Relaxed surfaces of Mg2HgTe3 (Cc)

Miller indices refer to the conventional cell with roughly a = 8.0 Å, b = 13.9 Å, c = 8.0 Å, beta = 109.7°. A slab's termination, or an adsorbate's site, needn't be the most stable one. Unless it was free, the lattice is the bulk crystal's, which may come from another functional.

A (010) slab (4 Hg, 8 Mg and 12 Te atoms), relaxed in r2SCAN+rVV10:
24
Lattice="7.9163 0 0 2.6594 7.4765 0 0 0 25.7615" pbc="T T F"
Te 8.002 2.795 6.969
Te 5.337 6.605 6.965
Mg 0.294 0.192 7.772
Hg 5.654 3.992 7.804
Mg 9.192 3.672 9.304
Mg 6.546 7.421 9.312
Te 9.151 6.449 9.505
Te 3.882 2.725 9.569
Te 7.842 2.779 11.622
Te 5.279 6.481 11.652
Mg 5.199 3.695 11.827
Hg 10.519 7.421 11.855
Hg 9.189 3.683 13.907
Mg 6.529 7.434 13.934
Te 3.949 2.743 14.109
Te 9.171 6.517 14.139
Te 5.212 6.464 16.192
Te 7.821 2.711 16.257
Mg 5.216 3.683 16.45
Mg 10.521 7.41 16.458
Hg 4.324 0.254 17.958
Mg 1.624 3.93 17.99
Te 4.008 2.867 18.796
Te 9.332 6.534 18.792

A (33-1) slab (10 Hg, 20 Mg and 30 Te atoms), relaxed in r2SCAN+rVV10 with the first 12 atoms held:
60
Lattice="7.9154 0 0 0.0309 22.4295 0 0 0 23.5269" pbc="T T F"
Mg 7.598 3.706 11.748
Mg 2.311 7.444 11.74
Te 4.92 8.406 11.73
Te 7.576 12.084 11.732
Te 7.552 0.925 11.789
Te 2.293 4.663 11.797
Mg 4.941 11.187 11.771
Hg 7.585 14.912 11.759
Te 2.353 15.822 11.76
Hg 2.331 18.651 11.769
Te 5.005 19.62 11.77
Mg 4.965 22.402 11.776
Te 7.676 0.86 6.91
Te 2.422 4.555 6.935
Te 5.099 8.286 7.009
Te 7.75 12.083 7.02
Te 2.403 15.813 7.034
Te 5.078 19.532 7.038
Mg 0.036 3.453 7.715
Mg 2.695 18.424 7.738
Mg 5.347 22.152 7.7
Hg 2.7 7.181 7.784
Hg 5.384 10.908 7.819
Mg 0.031 14.703 7.759
Hg 0.878 0.055 9.347
Hg 3.522 3.749 9.377
Mg 6.224 7.446 9.415
Mg 0.983 11.208 9.377
Mg 3.59 14.955 9.367
Mg 6.237 18.709 9.406
Te 3.617 0.898 9.501
Te 6.267 4.658 9.492
Te 0.928 8.417 9.535
Te 6.204 15.918 9.479
Te 0.955 19.624 9.483
Te 3.592 12.169 9.55
Te 3.565 0.943 13.987
Te 6.216 4.668 13.964
Te 0.977 8.375 14.012
Te 3.638 12.12 14.043
Mg 3.595 3.73 14.142
Mg 3.603 14.91 14.13
Te 6.224 15.878 14.06
Mg 6.241 18.673 14.116
Te 0.944 19.637 14.055
Mg 0.978 22.426 14.111
Hg 6.157 7.52 14.187
Hg 0.893 11.226 14.177
Hg 0.079 3.436 15.708
Hg 5.376 22.092 15.718
Mg 2.668 7.2 15.814
Mg 5.329 10.912 15.825
Mg 0.052 14.639 15.771
Mg 2.671 18.377 15.756
Te 7.719 0.808 16.517
Te 2.463 4.574 16.522
Te 2.421 15.766 16.471
Te 5.064 19.458 16.497
Te 5.034 8.318 16.615
Te 7.688 12.052 16.599

A (101) slab (10 Hg, 20 Mg and 30 Te atoms), relaxed in r2SCAN+rVV10 with the first 12 atoms held:
60
Lattice="12.9516 0 0 0 13.7094 0 0 0 23.5364" pbc="T T F"
Te 11.328 8.025 11.73
Te 4.852 12.539 11.73
Mg 9.731 1.134 11.755
Hg 3.231 1.153 11.762
Te 11.36 3.387 11.781
Te 4.884 3.467 11.781
Mg 3.255 5.721 11.755
Hg 9.707 5.702 11.762
Te 4.841 8.004 11.807
Mg 3.23 10.277 11.779
Mg 9.706 10.287 11.779
Te 11.317 12.56 11.807
Te 4.975 8.003 6.923
Te 11.451 12.561 6.923
Te 5.028 3.363 7.029
Te 11.503 3.492 7.029
Te 11.467 8.01 7.048
Te 4.991 12.554 7.048
Mg 3.678 10.28 7.738
Mg 10.154 10.284 7.738
Mg 3.67 1.111 7.77
Hg 10.202 1.18 7.767
Hg 3.726 5.674 7.767
Mg 10.146 5.744 7.77
Mg 6.428 3.416 9.417
Mg 12.904 3.438 9.417
Hg 6.327 8.029 9.364
Mg 12.93 7.997 9.39
Hg 12.803 12.535 9.364
Mg 6.454 12.567 9.39
Te 1.54 1.146 9.481
Te 8.051 1.143 9.544
Te 1.575 5.712 9.544
Te 8.015 5.708 9.481
Te 1.606 10.254 9.519
Te 8.082 10.31 9.519
Te 8.058 1.143 13.982
Te 1.582 5.712 13.982
Te 1.607 10.289 14.034
Te 8.083 10.275 14.034
Te 1.569 1.144 14.07
Mg 6.448 3.416 14.138
Mg 12.924 3.439 14.138
Te 8.045 5.711 14.07
Mg 6.46 8.011 14.123
Mg 12.936 12.553 14.123
Hg 12.812 7.99 14.186
Hg 6.336 12.574 14.186
Hg 10.235 1.15 15.721
Hg 3.759 5.705 15.721
Mg 3.699 1.13 15.785
Mg 10.174 5.725 15.785
Mg 3.686 10.277 15.809
Mg 10.162 10.287 15.809
Te 5.039 3.387 16.516
Te 11.515 3.468 16.516
Te 5.047 8.021 16.507
Te 11.523 12.543 16.507
Te 11.436 8.005 16.613
Te 4.96 12.559 16.613

A (13-3) slab (10 Hg, 20 Mg and 30 Te atoms), relaxed in r2SCAN+rVV10 with the first 12 atoms held:
60
Lattice="13.7041 0 0 4.5561 12.9318 0 0 0 23.5591" pbc="T T F"
Te 4.364 5.169 11.739
Te 2.892 0.869 11.773
Hg 8.191 1.379 11.797
Te 10.511 3.014 11.78
Mg 2.11 3.543 11.787
Mg 9.697 5.673 11.783
Te 11.945 7.324 11.792
Mg 3.596 7.841 11.774
Te 5.881 9.44 11.821
Mg 11.234 10.016 11.782
Te 13.534 11.578 11.779
Hg 5.125 12.17 11.787
Te 12.096 7.276 6.919
Te 5.996 9.421 6.94
Te 3.022 0.738 7.038
Te 10.647 2.967 7.022
Te 4.564 5.117 7.035
Te 13.659 11.529 7.032
Mg 10.136 5.55 7.728
Mg 4.028 7.693 7.741
Mg 11.633 9.843 7.733
Hg 8.67 1.211 7.815
Hg 2.589 3.353 7.83
Mg 5.556 11.994 7.758
Mg 4.348 0.279 9.421
Mg 11.953 2.47 9.409
Mg 5.896 4.638 9.418
Hg 13.381 6.8 9.355
Hg 7.277 8.963 9.376
Mg 14.992 11.079 9.416
Te 6.594 1.938 9.527
Te 8.183 6.227 9.517
Te 15.777 8.4 9.516
Te 9.689 10.537 9.523
Te 17.257 12.712 9.47
Te 14.232 4.078 9.564
Te 14.282 4.072 14.05
Te 8.165 6.25 14.034
Te 15.776 8.392 14.04
Te 9.651 10.572 13.996
Mg 4.334 0.323 14.141
Te 6.608 1.942 14.089
Mg 11.975 2.506 14.148
Mg 14.992 11.068 14.143
Te 17.234 12.735 14.053
Hg 5.749 4.678 14.2
Hg 13.381 6.8 14.207
Mg 7.403 8.929 14.154
Hg 5.617 11.994 15.747
Mg 8.637 1.265 15.791
Mg 2.523 3.399 15.847
Mg 10.113 5.558 15.822
Mg 4.023 7.704 15.824
Hg 11.684 9.889 15.779
Te 3.043 0.814 16.538
Te 10.622 2.982 16.508
Te 6.055 9.381 16.527
Te 13.696 11.613 16.528
Te 4.477 5.137 16.647
Te 12.092 7.28 16.635
